Relaxed structures from a DFT study of interstitial H near the interface of amorphous HfO2 on amorphous InGaZn4O7

They can include metastable forms and reference structures, such as a clean host or a free molecule. Learned potentials proposed many of the starting structures, and made any amorphous part.

A periodic cell (Ga11HHf40In11O157Zn44, net moment 1 μB), relaxed in HSE06:
264
Lattice="11 0 0 0 11 0 0 0 26.5684" pbc="T T T"
O 4.465 8.57 0.031
O 10.983 7.056 0.41
O 2.991 6.448 0.578
In 1.463 2.557 0.819
O 6.806 8.967 0.935
Zn 7.291 7.082 1.04
O 1.944 10.003 1.111
Zn 0.154 10.862 1.085
O 6.131 5.525 1.258
Zn 2.921 8.38 1.325
Zn 5.891 1.796 1.441
O 1.315 4.517 1.425
O 5.192 10.961 1.478
O 9.844 9.582 1.594
In 7.97 10.509 1.675
O 10.847 1.674 2.029
Zn 4.407 6.018 1.951
Zn 10.091 7.538 2.005
Zn 3.328 0.092 2.052
O 7.779 1.464 2.306
O 2.606 1.875 2.435
Zn 5.544 9.152 2.517
O 5.362 3.249 2.573
O 8.848 4.159 2.709
Zn 6.878 4.394 2.691
O 8.384 7.143 2.689
Ga 9.262 2.404 2.778
O 4.197 7.837 2.808
H 10.166 9.474 3.102
Zn 1.45 5.217 3.176
O 3.426 5.467 3.589
O 0.082 6.594 3.572
O 6.983 9.989 3.645
Zn 0.961 1.911 3.697
In 3.7 3.245 3.716
O 3.917 10.623 3.943
O 10.246 9.345 4.105
In 8.925 5.763 4.154
Zn 5.694 0.295 4.39
O 1.69 3.594 4.398
O 9.919 1.982 4.531
O 2.155 8.421 4.526
O 6.997 4.938 4.62
Ga 3.593 7.104 4.56
Ga 0.401 7.955 4.763
Zn 8.069 8.945 4.831
Zn 10.135 0.131 4.97
O 4.962 2.123 5.039
O 1.252 0.398 5.098
Ga 2.699 10.096 5.149
Zn 6.314 3.416 5.509
O 8.213 7.261 5.687
O 5.016 7.47 5.655
O 10.008 5.056 5.837
Zn 1.018 4.752 5.893
Zn 9.524 3.162 6.122
Zn 6.446 6.192 6.11
O 2.346 6.162 6.236
O 8.81 10.402 6.168
O 5.958 10.899 6.382
O 0.038 7.971 6.541
Ga 1.183 1.458 6.652
O 7.733 2.472 6.737
Zn 4.643 1.378 6.785
Zn 5.286 9.032 6.773
O 0.448 3.096 6.915
O 5.307 4.569 6.903
O 3.244 9.557 6.863
Ga 7.614 0.573 6.972
In 9.416 6.625 7.34
O 2.824 1.182 7.413
Zn 10.253 9.602 7.44
Zn 3.645 5.348 7.488
Zn 1.955 7.709 7.549
O 0.009 0.428 7.648
O 7.598 5.576 7.981
In 6.547 3.712 8.433
O 6.305 8.387 8.353
O 5.209 2.07 8.518
Ga 2.631 10.511 8.466
Zn 0.615 3.949 8.73
O 10.653 5.63 8.729
O 7.655 0.312 8.767
O 9.371 8.427 8.755
O 1.335 9.195 8.752
O 2.583 4.198 8.901
O 3.423 6.962 8.858
Zn 3.288 2.404 9.222
Ga 0.202 0.975 9.417
Zn 4.614 8.388 9.473
Zn 5.704 0.575 9.631
In 6.722 6.498 9.621
O 4.145 10.282 9.599
O 1.999 0.813 9.819
O 10.665 2.644 9.814
In 7.681 9.384 9.796
O 5.32 4.949 10.041
In 10.916 8.987 10.321
Zn 8.22 1.405 10.435
O 7.338 3.172 10.417
O 10.088 10.915 10.363
In 3.276 5.555 10.451
Ga 10.262 5.968 10.464
O 8.417 6.16 10.884
O 6.044 8.036 10.861
O 4.045 2.116 11.045
O 6.881 0.019 11.098
O 0.522 7.166 11.056
Zn 5.54 3.391 11.358
In 3.307 0.018 11.534
O 8.919 8.907 11.487
Zn 8.416 4.304 11.629
O 10.412 4.596 11.71
Zn 10.755 2.662 11.769
O 1.576 9.836 11.917
O 2.287 4.638 12.087
O 3.701 6.941 12.075
Zn 2.05 7.988 12.156
Zn 9.397 10.665 12.228
O 9.068 1.636 12.286
Zn 2.727 2.708 12.401
Zn 8.291 7.422 12.54
Ga 5.154 7.982 12.569
O 4.687 9.769 12.591
Zn 6.353 10.809 12.941
O 1.005 1.864 12.981
Zn 0.566 5.468 13.061
O 5.135 4.034 13.175
O 6.531 7.053 13.413
O 3.705 0.969 13.461
O 8.183 4.127 13.561
Zn 3.48 5.136 13.626
Zn 1.03 10.899 13.691
O 6.534 1.639 13.789
O 1.386 7.147 13.763
Ga 8.258 2.298 13.853
O 9.542 6.689 13.874
O 10.195 10.003 13.859
Zn 6.487 5.109 13.958
Zn 10.74 8.15 14.305
O 7.155 9.608 14.273
O 2.949 3.231 14.4
O 10.936 4.292 14.633
Zn 4.066 10.288 14.603
Hf 4.798 2.255 14.673
O 4.509 8.223 14.719
O 2.175 9.756 14.887
Hf 1.136 2.718 14.989
O 9.294 1.542 15.167
Hf 9.277 5.275 15.323
Hf 2.572 7.734 15.398
Hf 8.732 10.345 15.355
O 3.093 5.78 15.453
Hf 6.508 7.855 15.504
O 0.963 0.888 15.614
O 7.268 5.906 15.598
O 4.771 0.705 16.013
O 5.102 3.784 16.037
O 0.64 7.971 16.133
O 8.469 8.357 16.084
O 8.204 3.778 16.231
O 7.538 0.473 16.541
O 10.236 10.012 16.6
O 1.851 3.317 16.812
Hf 1.296 10.28 16.846
O 5.392 6.564 16.995
O 5.877 9.106 16.992
Hf 3.4 4.641 17.122
O 9.822 6.032 17.113
Hf 8.748 2.074 17.202
O 2.892 8.754 17.182
Hf 6.605 4.713 17.355
Hf 10.085 8.043 17.421
Hf 5.85 0.07 17.654
O 10.272 3.5 18.026
O 1.951 0.672 18.086
Hf 4.488 7.928 18.153
O 10.155 1.029 18.286
O 7.252 2.843 18.309
O 3.016 6.222 18.349
Hf 0.921 2.281 18.505
O 4.904 4.252 18.491
O 0.314 9.386 18.612
O 7.694 5.807 18.734
O 8.757 8.644 18.89
O 4.717 9.872 18.948
O 7.497 0.249 18.999
O 5.104 1.46 19.199
O 2.341 3.77 19.209
Hf 9.573 5.073 19.157
O 0.351 6.836 19.314
Hf 9.373 10.58 19.551
O 5.649 7.411 19.794
Hf 4.211 3.188 20.062
Hf 1.869 5.641 20.079
Hf 7.686 7.636 20.243
Hf 7.223 1.95 20.286
O 8.674 3.597 20.345
Hf 1.076 8.733 20.322
O 0.642 1.952 20.506
Hf 4.375 10.931 20.564
O 10.964 4.642 20.69
O 2.748 7.533 20.697
O 2.421 10.253 20.668
O 8.993 1.087 20.822
O 9.013 6.363 20.891
O 10.896 10.3 21.024
O 5.92 3.366 21.089
O 3.361 1.628 21.185
O 3.604 4.934 21.188
O 8.389 9.481 21.269
O 6.182 0.489 21.419
Hf 10.02 2.693 21.548
Hf 4.733 7.325 21.631
Hf 1.596 0.707 21.868
O 4.781 9.392 21.858
O 0.039 7.912 21.985
O 6.752 7.924 22.11
O 1.453 5.838 22.282
Hf 10.258 5.849 22.408
O 7.896 2.494 22.648
O 5.791 5.83 22.604
Hf 6.682 9.983 22.648
Hf 9.991 9.828 22.85
O 10.828 1.099 22.93
O 1.737 3.089 22.881
Hf 6.564 3.997 22.954
Hf 2.945 4.524 23.091
O 1.417 9.707 23.117
O 10.344 3.903 23.16
O 3.663 7.345 23.349
O 8.311 5.418 23.419
Hf 1.646 7.658 23.357
O 8.348 10.813 23.543
O 4.639 3.402 23.595
O 8.959 8.12 23.63
O 2.336 0.895 23.851
Hf 7.131 7.017 24.018
O 5.795 0.572 24.242
O 0.053 6.631 24.361
Hf 0.551 2.394 24.477
O 6.201 8.875 24.457
Hf 7.794 1.429 24.64
Hf 4.08 1.814 24.846
Zn 9.16 4.072 24.835
O 2.542 5.615 24.763
O 7.19 3.499 24.946
O 10.663 9.683 24.933
O 9.571 2.075 25.092
O 5.65 6.065 25.188
O 2.129 8.304 25.232
Hf 1.833 10.357 25.153
Hf 3.965 7.103 25.412
Hf 9.913 7.917 25.438
O 2.422 2.899 25.546
O 0.037 4.071 25.694
O 3.73 10.961 25.717
O 8.193 7.012 25.856
Hf 5.648 10.148 26.028
O 0.813 0.907 26.079
Zn 5.919 4.344 26.231
O 7.394 0.309 26.311
Hf 1.177 5.598 26.304
O 5.107 2.554 26.366

A periodic cell (Ga11HHf40In11O157Zn44, charge -1), relaxed in HSE06:
264
Lattice="11 0 0 0 11 0 0 0 26.5684" pbc="T T T"
O 4.455 8.632 0.087
O 2.992 6.501 0.609
O 10.963 7.094 0.554
O 9.748 9.45 0.743
In 1.48 2.556 0.836
O 6.834 9.047 0.922
Zn 0.095 10.846 1.049
Zn 7.342 7.15 1.086
O 6.177 5.583 1.276
Zn 2.873 8.408 1.33
Zn 5.829 1.87 1.444
O 1.858 10.004 1.357
O 5.139 0.026 1.48
O 1.384 4.521 1.451
In 8.045 10.601 1.63
O 10.849 1.733 1.933
Zn 4.402 5.964 1.938
Zn 3.292 0.084 2.135
O 7.663 1.611 2.235
Zn 10.165 7.976 2.172
Zn 5.544 9.211 2.444
O 2.584 1.868 2.482
O 5.247 3.376 2.522
O 8.856 4.176 2.638
Ga 9.242 2.401 2.705
Zn 6.879 4.371 2.671
O 8.425 7.24 2.763
O 4.255 7.842 2.762
H 9.518 10.929 2.76
Zn 1.481 5.165 3.224
O 3.439 5.487 3.644
O 6.991 9.951 3.605
Zn 0.904 1.857 3.704
O 0.11 6.397 3.74
In 3.675 3.219 3.756
O 10.275 8.996 3.973
O 3.946 10.547 3.975
In 9.023 5.686 4.111
Zn 8.172 8.598 4.341
Zn 5.728 0.208 4.403
O 9.916 1.95 4.443
Ga 3.714 7.178 4.442
Zn 9.882 10.914 4.441
O 1.698 3.526 4.453
O 7.045 4.873 4.601
O 2.2 8.316 4.631
Ga 0.423 7.843 4.834
O 4.983 2.075 5.018
O 1.262 0.317 5.062
Ga 2.689 10.047 5.158
Zn 6.319 3.374 5.488
O 8.221 7.177 5.668
O 5.032 7.426 5.673
Zn 0.937 4.628 5.93
O 9.949 4.934 5.888
Zn 9.503 3.03 6.062
Zn 6.479 6.149 6.054
O 8.916 10.528 6.081
O 5.986 10.872 6.392
O 2.178 5.97 6.499
Ga 1.141 1.307 6.625
O 0.031 7.898 6.623
O 7.709 2.441 6.746
Zn 4.618 1.303 6.762
Zn 5.317 9.008 6.764
Ga 7.654 0.533 6.934
O 0.368 2.922 6.941
O 5.331 4.534 6.897
O 3.322 9.618 6.864
In 9.411 6.544 7.319
Zn 10.123 9.567 7.276
O 2.809 1.19 7.425
Zn 3.651 5.249 7.499
Zn 1.836 7.487 7.703
O 0.213 0.174 7.751
O 7.609 5.52 8.022
In 6.562 3.659 8.42
O 6.308 8.346 8.363
O 5.225 2.027 8.494
Ga 2.628 10.445 8.455
O 7.695 0.263 8.741
Zn 0.619 3.877 8.706
O 10.662 5.578 8.744
O 9.354 8.412 8.723
O 3.506 6.855 8.902
O 1.525 9.001 8.909
O 2.577 4.115 8.96
Zn 3.297 2.327 9.209
Ga 0.254 0.901 9.448
Zn 4.597 8.353 9.473
Zn 5.729 0.532 9.591
In 6.707 6.456 9.624
O 4.183 10.252 9.59
O 10.677 2.565 9.81
In 7.672 9.342 9.788
O 2.044 0.739 9.852
O 5.352 4.876 10.055
In 10.893 8.918 10.236
Zn 8.255 1.344 10.425
O 7.363 3.109 10.402
O 10.123 10.857 10.392
In 3.312 5.478 10.476
Ga 10.253 5.91 10.474
O 8.408 6.11 10.89
O 6.038 7.982 10.866
O 4.069 2.077 11.045
O 0.471 7.136 11.091
O 6.889 10.982 11.077
Zn 5.57 3.324 11.365
O 8.902 8.861 11.474
In 3.337 10.97 11.528
Zn 8.408 4.256 11.632
O 10.411 4.543 11.716
Zn 10.758 2.614 11.766
O 1.613 9.814 11.965
O 2.289 4.597 12.098
O 3.696 6.901 12.092
Zn 2.033 7.956 12.158
Zn 9.424 10.599 12.234
O 9.076 1.583 12.292
Zn 2.747 2.664 12.401
Zn 8.292 7.383 12.546
Ga 5.152 7.941 12.58
O 4.715 9.733 12.592
Zn 6.375 10.78 12.932
O 1.018 1.838 12.971
Zn 0.554 5.446 13.071
O 5.145 4.007 13.169
O 6.535 7.026 13.428
O 3.729 0.937 13.459
O 8.177 4.093 13.559
Zn 3.482 5.111 13.626
Zn 1.056 10.854 13.687
O 6.543 1.613 13.779
O 1.391 7.119 13.782
Ga 8.272 2.265 13.86
O 9.546 6.659 13.882
O 10.203 9.965 13.876
Zn 6.488 5.08 13.981
Zn 10.747 8.116 14.334
O 7.175 9.593 14.279
O 2.955 3.195 14.403
O 10.93 4.268 14.636
Zn 4.077 10.262 14.607
Hf 4.809 2.235 14.674
O 4.517 8.204 14.73
O 2.192 9.723 14.906
Hf 1.133 2.688 14.977
O 9.311 1.53 15.183
Hf 9.282 5.259 15.35
O 3.11 5.756 15.442
Hf 2.58 7.713 15.428
Hf 8.747 10.327 15.372
Hf 6.511 7.847 15.528
O 0.979 0.853 15.585
O 7.273 5.894 15.612
O 4.777 0.696 16.02
O 5.109 3.77 16.034
O 8.477 8.349 16.108
O 8.202 3.762 16.235
O 0.65 7.948 16.16
O 7.541 0.468 16.538
O 10.254 9.998 16.617
O 1.829 3.309 16.798
Hf 1.313 10.279 16.861
O 5.402 6.58 17.016
O 5.878 9.111 17.001
Hf 3.391 4.617 17.116
O 9.83 6.033 17.125
Hf 8.736 2.068 17.229
O 2.905 8.767 17.198
Hf 6.607 4.718 17.377
Hf 10.103 8.041 17.464
Hf 5.858 0.077 17.663
O 10.259 3.512 18.05
O 1.95 0.705 18.063
Hf 4.483 7.929 18.189
O 10.167 1.036 18.286
O 7.253 2.868 18.332
O 2.989 6.219 18.293
Hf 0.916 2.306 18.509
O 4.895 4.262 18.49
O 0.325 9.405 18.645
O 7.697 5.805 18.738
O 8.754 8.671 18.906
O 7.52 0.304 18.995
O 4.751 9.881 18.962
O 5.097 1.486 19.198
O 2.339 3.798 19.19
Hf 9.569 5.095 19.185
O 0.33 6.873 19.323
Hf 9.381 10.605 19.565
O 5.663 7.434 19.822
Hf 4.2 3.225 20.084
Hf 1.872 5.679 20.064
Hf 7.228 1.987 20.322
Hf 7.683 7.692 20.294
O 8.676 3.632 20.366
Hf 1.093 8.765 20.359
O 0.655 1.995 20.511
O 2.414 10.31 20.547
Hf 4.371 10.971 20.55
O 2.799 7.576 20.568
O 10.974 4.676 20.71
O 9.009 1.122 20.835
O 9.015 6.407 20.915
O 10.904 10.34 21.049
O 5.912 3.415 21.092
O 3.35 1.661 21.183
O 3.582 4.989 21.164
O 8.375 9.516 21.267
O 6.177 0.521 21.417
Hf 10.038 2.736 21.565
Hf 4.713 7.399 21.655
Hf 1.601 0.7 21.841
O 4.735 9.454 21.886
O 6.729 7.999 22.147
O 10.986 8.001 22.053
O 1.433 5.969 22.285
Hf 10.257 5.901 22.453
O 7.87 2.544 22.635
O 5.764 5.889 22.597
Hf 6.614 10.052 22.718
Hf 9.899 9.862 22.836
O 10.864 1.168 22.925
O 1.766 3.286 22.969
Hf 6.569 4.081 22.953
O 1.712 9.736 23.003
Hf 2.986 4.707 23.123
O 10.326 3.957 23.176
O 3.582 7.292 23.336
O 8.298 5.501 23.411
Hf 1.548 7.733 23.468
O 8.31 10.901 23.537
O 4.647 3.498 23.608
O 2.356 1.015 23.787
O 8.853 8.283 23.769
Hf 7.144 7.09 24.078
O 5.774 0.606 24.217
Hf 0.579 2.466 24.481
O 10.984 6.714 24.456
O 6.092 8.907 24.487
Hf 7.783 1.514 24.65
O 10.842 9.63 24.676
Hf 4.079 1.901 24.832
O 2.49 5.694 24.837
O 7.216 3.588 24.939
Zn 9.179 4.145 24.877
Hf 1.873 10.443 25.024
O 9.572 2.118 25.073
O 5.624 6.119 25.201
O 2.181 8.412 25.284
Hf 3.95 7.178 25.437
O 2.432 2.905 25.595
Hf 9.87 8.107 25.649
O 3.712 0.037 25.713
O 0.032 4.108 25.73
O 8.2 7.013 25.891
O 0.821 0.892 26.02
Hf 5.622 10.215 26.06
Zn 5.947 4.422 26.236
O 7.359 0.385 26.296
O 5.144 2.623 26.331
Hf 1.125 5.659 26.386

A periodic cell (Ga11HHf40In11O157Zn44, charge -1), relaxed in HSE06:
264
Lattice="11 0 0 0 11 0 0 0 26.5684" pbc="T T T"
O 4.425 8.656 0.027
O 0.004 7.037 0.528
O 3.048 6.481 0.562
O 9.658 9.29 0.774
In 1.474 2.559 0.906
O 6.784 9.015 0.878
Zn 7.326 7.139 1.063
Zn 0.009 10.688 1.06
O 1.847 9.97 1.245
O 6.18 5.578 1.258
Zn 2.884 8.372 1.289
O 1.52 4.561 1.446
Zn 5.646 1.866 1.494
O 5.079 10.991 1.461
In 8.001 10.531 1.644
Zn 4.373 5.865 1.933
H 0.046 2.429 2.111
Zn 3.247 0.035 2.158
Zn 10.163 7.828 2.151
O 9.719 0.518 2.376
O 5.061 3.501 2.408
Zn 5.521 9.197 2.462
O 2.553 1.81 2.554
O 8.73 3.943 2.68
Zn 6.78 4.348 2.671
O 8.43 7.112 2.742
O 4.232 7.826 2.716
O 7.184 1.456 2.814
Ga 8.91 2.16 2.982
Zn 1.478 5.218 3.213
O 7.072 9.824 3.533
Zn 0.811 2.016 3.687
O 3.417 5.522 3.681
O 0.081 6.432 3.7
In 3.625 3.244 3.79
O 10.263 9.026 3.887
O 4.062 10.564 3.958
In 8.997 5.581 4.087
Zn 5.931 0.386 4.184
Zn 8.214 8.522 4.319
Ga 3.712 7.222 4.415
Zn 10.048 10.902 4.417
O 1.664 3.596 4.461
O 9.937 1.949 4.56
O 6.998 4.883 4.575
O 2.201 8.379 4.604
Ga 0.42 7.893 4.785
O 1.289 0.349 5.025
O 4.945 2.174 5.02
Ga 2.762 10.105 5.122
Zn 6.311 3.406 5.531
O 5.042 7.482 5.627
O 8.22 7.142 5.661
O 9.958 4.94 5.872
Zn 0.945 4.67 5.956
Zn 6.458 6.187 6.016
O 8.963 10.539 6.029
Zn 9.535 3.05 6.168
O 6.059 10.932 6.24
O 2.188 6.002 6.513
Ga 1.162 1.331 6.599
O 0.023 7.921 6.57
Zn 4.644 1.263 6.703
Zn 5.393 9.083 6.672
O 7.728 2.469 6.754
O 3.398 9.692 6.83
Ga 7.701 0.545 6.882
O 5.372 4.613 6.925
O 0.411 2.955 6.963
In 9.426 6.559 7.305
Zn 10.142 9.593 7.257
O 2.83 1.22 7.399
Zn 3.671 5.29 7.509
O 0.212 0.217 7.723
Zn 1.818 7.493 7.704
O 7.678 5.503 8.064
O 6.337 8.38 8.309
O 5.247 2.031 8.448
In 6.584 3.669 8.43
Ga 2.664 10.472 8.424
O 7.71 0.269 8.697
Zn 0.663 3.905 8.728
O 10.708 5.613 8.729
O 9.387 8.43 8.704
O 3.518 6.872 8.906
O 1.534 9.037 8.852
O 2.616 4.135 8.964
Zn 3.334 2.339 9.178
Ga 0.279 0.926 9.425
Zn 4.633 8.372 9.399
Zn 5.758 0.546 9.557
In 6.742 6.463 9.615
O 4.208 10.267 9.568
O 2.068 0.751 9.826
O 10.703 2.587 9.807
In 7.698 9.356 9.754
O 5.384 4.887 10.066
In 10.925 8.947 10.219
Zn 8.284 1.345 10.407
O 7.387 3.108 10.404
O 10.142 10.883 10.373
In 3.346 5.492 10.482
Ga 10.281 5.934 10.462
O 6.061 7.999 10.822
O 8.44 6.127 10.893
O 4.09 2.086 11.029
O 0.5 7.164 11.068
O 6.912 10.994 11.05
Zn 5.594 3.323 11.369
O 8.922 8.88 11.453
In 3.363 10.979 11.505
Zn 8.438 4.268 11.62
O 10.442 4.561 11.703
Zn 10.78 2.626 11.762
O 1.634 9.826 11.942
O 2.316 4.604 12.101
O 3.719 6.912 12.091
Zn 2.054 7.967 12.151
Zn 9.447 10.61 12.223
O 9.098 1.592 12.284
Zn 2.769 2.666 12.396
Zn 8.322 7.405 12.537
Ga 5.184 7.952 12.537
O 4.739 9.738 12.575
Zn 6.399 10.788 12.911
O 1.037 1.846 12.968
Zn 0.579 5.447 13.072
O 5.165 4.011 13.169
O 3.754 0.942 13.445
O 6.553 7.045 13.407
O 8.198 4.102 13.549
Zn 3.504 5.109 13.632
Zn 1.074 10.863 13.677
O 6.562 1.617 13.77
Ga 8.289 2.273 13.848
O 1.406 7.128 13.771
O 9.559 6.674 13.883
O 10.218 9.975 13.868
Zn 6.51 5.098 13.96
Zn 10.764 8.128 14.332
O 7.189 9.607 14.274
O 2.973 3.193 14.407
O 10.943 4.275 14.634
Zn 4.094 10.265 14.595
Hf 4.828 2.235 14.674
O 4.531 8.22 14.741
O 2.203 9.729 14.894
Hf 1.148 2.694 14.98
O 9.316 1.538 15.181
Hf 9.292 5.269 15.345
O 3.12 5.76 15.44
Hf 2.594 7.719 15.42
Hf 8.76 10.336 15.372
Hf 6.519 7.859 15.523
O 0.994 0.858 15.582
O 7.278 5.905 15.598
O 4.794 0.698 16.018
O 5.118 3.771 16.035
O 8.484 8.361 16.111
O 8.209 3.775 16.235
O 0.663 7.949 16.157
O 7.559 0.466 16.555
O 10.274 10.001 16.608
O 1.833 3.31 16.805
Hf 1.326 10.282 16.857
O 5.412 6.581 17.014
O 5.891 9.112 17.011
Hf 3.397 4.616 17.113
O 9.834 6.039 17.121
Hf 8.746 2.08 17.225
O 2.914 8.771 17.191
Hf 6.61 4.723 17.372
Hf 10.114 8.046 17.463
Hf 5.865 0.075 17.672
O 1.949 0.705 18.073
O 10.264 3.513 18.053
Hf 4.49 7.933 18.186
O 10.16 1.037 18.297
O 7.256 2.859 18.328
O 2.995 6.217 18.29
Hf 0.914 2.303 18.528
O 4.898 4.258 18.49
O 0.34 9.407 18.642
O 7.7 5.804 18.737
O 8.772 8.676 18.916
O 7.504 0.286 19.02
O 4.736 9.888 18.965
O 5.091 1.485 19.209
O 2.337 3.791 19.199
Hf 9.57 5.096 19.19
O 0.328 6.867 19.315
Hf 9.377 10.611 19.584
O 5.674 7.442 19.814
Hf 4.201 3.217 20.082
Hf 1.872 5.682 20.057
Hf 7.224 1.986 20.324
Hf 7.693 7.696 20.296
O 8.672 3.632 20.374
Hf 1.091 8.772 20.359
O 0.652 1.988 20.531
O 2.799 7.58 20.562
O 2.413 10.307 20.603
Hf 4.369 10.97 20.567
O 10.972 4.67 20.716
O 9 1.127 20.846
O 9.023 6.41 20.913
O 5.91 3.411 21.097
O 10.901 10.342 21.063
O 3.352 1.658 21.222
O 3.588 4.985 21.151
O 8.376 9.525 21.289
O 6.173 0.528 21.436
Hf 10.031 2.736 21.582
Hf 4.721 7.394 21.644
Hf 1.59 0.704 21.888
O 4.753 9.45 21.885
O 10.998 7.998 22.048
O 6.738 7.987 22.143
O 1.447 5.958 22.267
Hf 10.265 5.898 22.455
O 5.751 5.881 22.591
O 7.87 2.541 22.658
Hf 6.637 10.045 22.716
O 10.835 1.171 22.943
Hf 9.923 9.865 22.875
O 1.767 3.254 22.995
Hf 6.566 4.074 22.96
Hf 2.985 4.681 23.098
O 1.633 9.755 23.069
O 10.335 3.955 23.196
O 3.594 7.341 23.325
O 8.293 5.486 23.394
Hf 1.565 7.729 23.457
O 4.641 3.482 23.615
O 8.314 10.89 23.582
O 8.875 8.261 23.763
O 2.264 1.007 23.879
Hf 7.152 7.082 24.069
O 5.785 0.599 24.254
O 0 6.696 24.421
Hf 0.559 2.455 24.521
O 6.119 8.906 24.483
Hf 7.769 1.515 24.682
Hf 4.041 1.901 24.848
O 2.52 5.688 24.792
O 10.787 9.668 24.767
Zn 9.175 4.153 24.888
O 7.214 3.587 24.952
O 9.562 2.117 25.101
Hf 1.828 10.422 25.139
O 5.639 6.111 25.186
O 2.143 8.381 25.292
Hf 3.976 7.179 25.404
O 2.408 2.895 25.649
Hf 9.874 8.053 25.648
O 3.698 0.041 25.712
O 0.027 4.105 25.754
O 8.209 6.958 25.877
Hf 5.611 10.225 26.056
O 0.762 0.899 26.172
Zn 5.943 4.414 26.238
O 5.13 2.612 26.329
O 7.333 0.478 26.409
Hf 1.183 5.628 26.362
